Relaxed structures: MgSiPAs

In MgSiPAs, one As atom in 10 was replaced by Se, Sb or Te. All runs used one cell of 40 atoms, in which the atoms and the lattice relaxed.

MgSiPAs (I212121), relaxed in r2SCAN+D3(BJ)+SOC:
{"group": "I2_12_12_1", "cell": {"a": 5.757, "b": 5.831, "c": 10.358}, "sites": [["As", "4a", 0.2168, 0, 0.25], ["Mg", "4c", 0, 0.25, 0.617], ["P", "4b", 0.25, 0.4552, 0], ["Si", "4c", 0, 0.25, 0.1211]]}

MgSiPAs (I212121), relaxed in HISS:
{"group": "I2_12_12_1", "cell": {"a": 5.76, "b": 5.833, "c": 10.388}, "sites": [["As", "4a", 0.2142, 0.5, 0.25], ["Mg", "4c", 0, 0.25, 0.8826], ["P", "4b", 0.25, 0.0465, 0.5], ["Si", "4c", 0, 0.25, 0.3791]]}

Se substituting for As in MgSiPAs (I212121), 1 in 10, relaxed in r2SCAN:
40
Lattice="-0.0011 0.0615 10.5388 -8.6149 2.9565 5.2878 -2.8697 -8.7397 5.2172" pbc="T T T"
As -1.616 0.036 2.667
Si -2.875 -1.445 3.997
Mg -5.74 1.445 3.981
P -1.427 -2.647 5.257
P -4.306 -0.228 5.255
Mg -2.859 -4.373 6.495
Si -5.727 -1.419 6.541
Mg -8.603 1.509 6.576
As -6.971 -5.795 7.851
As -4.468 -2.886 7.888
As -6.956 0.035 7.927
As -1.265 0.047 7.885
Mg -2.856 -7.22 9.249
Si -5.731 -4.346 9.223
Mg -8.618 -1.409 9.287
Mg -2.899 -1.374 9.307
Si -5.739 1.515 9.287
P -10.074 -5.609 10.422
P -4.283 -5.523 10.498
P -7.188 -3.17 10.482
P -1.469 -3.034 10.608
P -4.321 0.325 10.575
Si -8.594 -4.473 11.643
Mg -5.754 -7.231 11.697
Mg -5.783 -1.431 11.748
Si -2.899 -4.3 11.813
Si -8.632 1.55 11.804
As -7.358 -5.771 13.142
As -7.392 0.064 13.135
Se -9.726 -2.844 13.156
As -4.135 -2.836 13.173
Si -2.898 -7.236 14.469
Mg -5.775 -4.273 14.582
Si -8.613 -1.218 14.665
P -10.044 -5.999 15.755
P -4.298 -6.016 15.776
P -7.202 -2.523 15.825
Si -5.74 -7.209 17.046
Mg -8.629 -4.279 17.029
As -10.251 -2.811 18.429

Se substituting for As in MgSiPAs (I212121), 1 in 10, relaxed in PBEsol:
40
Lattice="-0.0004 0.0255 10.3406 -8.6642 2.9512 5.1777 -2.8868 -8.7984 5.1491" pbc="T T T"
As -1.634 -0.004 2.591
Si -2.893 -1.479 3.924
Mg -5.771 1.457 3.954
P -1.442 -2.674 5.176
P -4.337 -0.261 5.156
Mg -2.893 -4.392 6.384
Si -5.775 -1.447 6.416
Mg -8.659 1.475 6.391
As -7.022 -5.857 7.738
As -1.27 0.031 7.748
As -4.522 -2.916 7.758
As -7.013 0.018 7.765
Mg -2.899 -7.31 9.102
Si -5.778 -4.395 9.075
Mg -8.664 -1.434 9.132
Mg -2.912 -1.415 9.143
Si -5.778 1.49 9.108
P -10.129 -5.622 10.28
P -4.321 -5.589 10.316
P -7.232 -3.198 10.314
P -1.48 -3.139 10.366
P -4.342 0.3 10.366
Mg -5.789 -7.312 11.487
Si -8.615 -4.512 11.482
Mg -5.786 -1.462 11.516
Si -2.909 -4.381 11.594
Si -8.682 1.527 11.575
As -7.388 -5.846 12.939
Se -9.804 -2.907 12.916
As -4.155 -2.908 12.923
As -7.415 0.042 12.879
Si -2.905 -7.3 14.231
Mg -5.777 -4.354 14.347
Si -8.625 -1.297 14.35
P -10.109 -6.079 15.477
P -4.318 -6.097 15.517
P -7.242 -2.612 15.522
Mg -8.671 -4.372 16.713
Si -5.772 -7.302 16.753
As -10.298 -2.887 18.091

Sb substituting for As in MgSiPAs (I212121), 1 in 10, relaxed in r2SCAN:
40
Lattice="0.0001 0.0223 10.4902 -8.6926 2.9525 5.2513 -2.8971 -8.8117 5.2261" pbc="T T T"
As -1.661 0.023 2.624
Si -2.904 -1.442 3.964
Mg -5.767 1.474 3.962
P -1.431 -2.638 5.197
P -4.341 -0.241 5.243
Mg -3.004 -4.311 6.304
Si -5.774 -1.438 6.535
Mg -8.672 1.517 6.53
As -7.017 -5.845 7.831
As -1.24 0.002 7.846
As -4.509 -2.901 7.866
As -7.04 0.013 7.888
Si -5.761 -4.389 9.192
Si -5.791 1.475 9.235
Mg -8.695 -1.465 9.259
Mg -2.873 -1.442 9.274
Mg -3 -7.423 9.398
P -10.135 -5.64 10.418
P -7.227 -3.213 10.446
P -4.359 -5.569 10.524
P -4.346 0.275 10.505
P -1.433 -3.136 10.554
Mg -5.797 -7.336 11.721
Si -8.658 -4.465 11.669
Mg -5.805 -1.474 11.714
Si -2.896 -4.369 11.772
Si -8.681 1.471 11.77
As -7.435 -5.885 13.097
Sb -10.042 -2.914 13.106
As -4.152 -2.913 13.13
As -7.421 0.018 13.112
Si -2.896 -7.338 14.425
Mg -5.836 -4.372 14.475
Si -8.656 -1.37 14.551
P -4.374 -6.136 15.657
P -10.117 -6.143 15.758
P -7.221 -2.617 15.77
Si -5.794 -7.309 16.971
Mg -8.69 -4.362 16.957
As -10.338 -2.902 18.35

Sb substituting for As in MgSiPAs (I212121), 1 in 10, relaxed in PBEsol:
40
Lattice="0.0002 0.0236 10.3762 -8.7005 2.9621 5.1945 -2.9002 -8.8393 5.1683" pbc="T T T"
As -1.653 0.033 2.602
Si -2.906 -1.439 3.919
Mg -5.773 1.478 3.917
P -1.428 -2.638 5.132
P -4.348 -0.241 5.184
Mg -3.011 -4.323 6.194
Si -5.777 -1.443 6.466
Mg -8.674 1.526 6.459
As -7.025 -5.858 7.741
As -4.501 -2.911 7.776
As -7.049 0.007 7.809
As -1.245 0.005 7.751
Si -5.764 -4.4 9.088
Si -5.791 1.476 9.137
Mg -8.704 -1.474 9.176
Mg -2.871 -1.444 9.187
Mg -3.002 -7.449 9.337
P -10.144 -5.657 10.298
P -7.237 -3.229 10.332
P -4.363 -5.575 10.414
P -1.43 -3.144 10.447
P -4.347 0.276 10.397
Si -8.673 -4.479 11.546
Mg -5.806 -7.354 11.575
Si -2.898 -4.376 11.648
Mg -5.812 -1.485 11.571
Si -8.687 1.473 11.643
As -7.441 -5.903 12.955
Sb -10.072 -2.923 12.962
As -4.158 -2.919 12.995
As -7.427 0.011 12.968
Si -2.899 -7.363 14.262
Mg -5.849 -4.382 14.33
Si -8.673 -1.377 14.391
P -4.383 -6.161 15.473
P -10.118 -6.17 15.593
P -7.23 -2.619 15.599
Si -5.797 -7.329 16.786
Mg -8.698 -4.371 16.757
As -10.345 -2.909 18.149

Sb substituting for As in MgSiPAs (I212121), 1 in 10, relaxed in HISS:
40
Lattice="-0.0003 0.0217 10.4368 -8.6631 2.9428 5.2248 -2.8869 -8.7823 5.2" pbc="T T T"
As -1.666 0.023 2.612
Si -2.895 -1.439 3.945
Mg -5.749 1.47 3.946
P -1.427 -2.623 5.172
P -4.326 -0.25 5.217
Mg -2.99 -4.301 6.278
Si -5.756 -1.433 6.501
Mg -8.643 1.512 6.499
As -6.983 -5.828 7.794
As -4.507 -2.894 7.822
As -7.005 0.013 7.849
As -1.226 0.003 7.805
Si -5.742 -4.376 9.146
Mg -8.665 -1.461 9.21
Mg -2.866 -1.439 9.221
Si -5.771 1.471 9.189
Mg -2.986 -7.396 9.344
P -10.101 -5.611 10.368
P -7.201 -3.209 10.393
P -4.331 0.282 10.45
P -4.341 -5.543 10.467
P -1.429 -3.133 10.5
Si -8.629 -4.448 11.61
Mg -5.777 -7.31 11.66
Si -2.886 -4.355 11.711
Mg -5.785 -1.468 11.658
Si -8.652 1.467 11.709
As -7.421 -5.865 13.028
Sb -9.993 -2.904 13.04
As -7.407 0.021 13.048
As -4.128 -2.904 13.063
Si -2.888 -7.314 14.354
Mg -5.816 -4.358 14.401
Si -8.629 -1.365 14.478
P -4.359 -6.124 15.58
P -10.083 -6.129 15.677
P -7.199 -2.6 15.689
Si -5.774 -7.286 16.885
Mg -8.661 -4.349 16.875
As -10.316 -2.894 18.257

Te substituting for As in MgSiPAs (I212121), 1 in 10, relaxed in r2SCAN:
40
Lattice="-0.0012 0.062 10.532 -8.6602 2.9699 5.2847 -2.8881 -8.7885 5.2135" pbc="T T T"
As -1.648 0.031 2.643
Si -2.899 -1.446 3.983
Mg -5.74 1.471 3.971
P -1.426 -2.643 5.221
P -4.329 -0.229 5.248
Mg -3.001 -4.301 6.344
Si -5.749 -1.41 6.553
Mg -8.631 1.531 6.587
As -6.988 -5.815 7.836
As -4.486 -2.875 7.898
As -6.995 0.035 7.935
As -1.257 0.039 7.87
Si -5.745 -4.37 9.211
Mg -8.665 -1.426 9.284
Mg -2.89 -1.379 9.314
Si -5.772 1.51 9.295
Mg -2.995 -7.362 9.379
P -10.122 -5.647 10.391
P -4.332 -5.539 10.533
P -7.211 -3.197 10.459
P -1.458 -3.043 10.626
P -4.342 0.319 10.574
Si -8.581 -4.567 11.584
Mg -5.793 -7.288 11.7
Mg -5.806 -1.449 11.741
Si -2.909 -4.323 11.812
Si -8.67 1.534 11.805
As -7.394 -5.841 13.138
Te -9.861 -2.866 13.147
As -7.4 0.077 13.136
As -4.153 -2.862 13.173
Si -2.912 -7.277 14.444
Mg -5.834 -4.299 14.546
Si -8.588 -1.168 14.712
P -4.356 -6.062 15.709
P -10.086 -6.057 15.781
P -7.216 -2.533 15.841
Si -5.777 -7.239 17.016
Mg -8.669 -4.304 17.017
As -10.303 -2.831 18.414

Te substituting for As in MgSiPAs (I212121), 1 in 10, relaxed in PBEsol:
40
Lattice="0.0007 0.0401 10.3521 -8.6972 2.9751 5.1866 -2.8958 -8.8359 5.1424" pbc="T T T"
As -1.651 0.018 2.585
Si -2.901 -1.454 3.919
Mg -5.765 1.473 3.928
P -1.422 -2.655 5.134
P -4.346 -0.247 5.163
Mg -3.03 -4.307 6.195
Si -5.778 -1.434 6.439
Mg -8.672 1.519 6.437
As -7.019 -5.858 7.722
As -1.255 0.033 7.727
As -4.512 -2.897 7.773
As -7.034 0.023 7.785
Si -5.772 -4.398 9.067
Mg -8.694 -1.444 9.138
Si -5.798 1.493 9.129
Mg -2.891 -1.398 9.161
Mg -3.026 -7.435 9.286
P -10.159 -5.662 10.244
P -7.24 -3.211 10.298
P -4.355 -5.571 10.37
P -1.465 -3.108 10.416
P -4.354 0.303 10.385
Si -8.615 -4.571 11.429
Mg -5.818 -7.336 11.507
Mg -5.802 -1.475 11.533
Si -2.91 -4.369 11.618
Si -8.698 1.523 11.6
As -7.421 -5.882 12.942
Te -9.948 -2.901 12.923
As -7.419 0.051 12.904
As -4.158 -2.905 12.962
Si -2.91 -7.332 14.214
Mg -5.837 -4.351 14.326
Si -8.617 -1.239 14.428
P -10.118 -6.119 15.524
P -4.367 -6.13 15.452
P -7.245 -2.593 15.566
Si -5.793 -7.307 16.74
Mg -8.695 -4.362 16.727
As -10.335 -2.878 18.101

Te substituting for As in MgSiPAs (I212121), 1 in 10, relaxed in r2SCAN+D3(BJ)+SOC:
40
Lattice="-0.001 0.0559 10.4332 -8.6316 2.9559 5.2333 -2.8789 -8.76 5.1694" pbc="T T T"
As -1.639 0.028 2.616
Si -2.888 -1.442 3.945
Mg -5.72 1.464 3.936
P -1.42 -2.637 5.172
P -4.316 -0.23 5.199
Mg -2.995 -4.283 6.275
Si -5.732 -1.41 6.492
Mg -8.602 1.52 6.519
As -6.969 -5.799 7.768
As -4.47 -2.868 7.827
As -1.255 0.036 7.794
As -6.977 0.031 7.859
Si -5.728 -4.358 9.127
Mg -8.635 -1.425 9.2
Mg -2.879 -1.379 9.227
Si -5.752 1.498 9.207
Mg -2.989 -7.347 9.307
P -10.09 -5.63 10.3
P -4.32 -5.526 10.44
P -7.189 -3.184 10.367
P -1.454 -3.042 10.521
P -4.326 0.308 10.475
Si -8.552 -4.551 11.487
Mg -5.776 -7.269 11.593
Mg -5.782 -1.45 11.63
Si -2.898 -4.315 11.704
Si -8.64 1.522 11.694
As -7.366 -5.827 13.023
Te -9.847 -2.863 13.024
As -7.37 0.069 13.01
As -4.141 -2.86 13.052
Si -2.901 -7.257 14.311
Mg -5.811 -4.293 14.415
Si -8.558 -1.179 14.565
P -10.05 -6.043 15.639
P -4.341 -6.048 15.563
P -7.193 -2.541 15.691
Si -5.756 -7.223 16.861
Mg -8.638 -4.299 16.859
As -10.265 -2.831 18.242
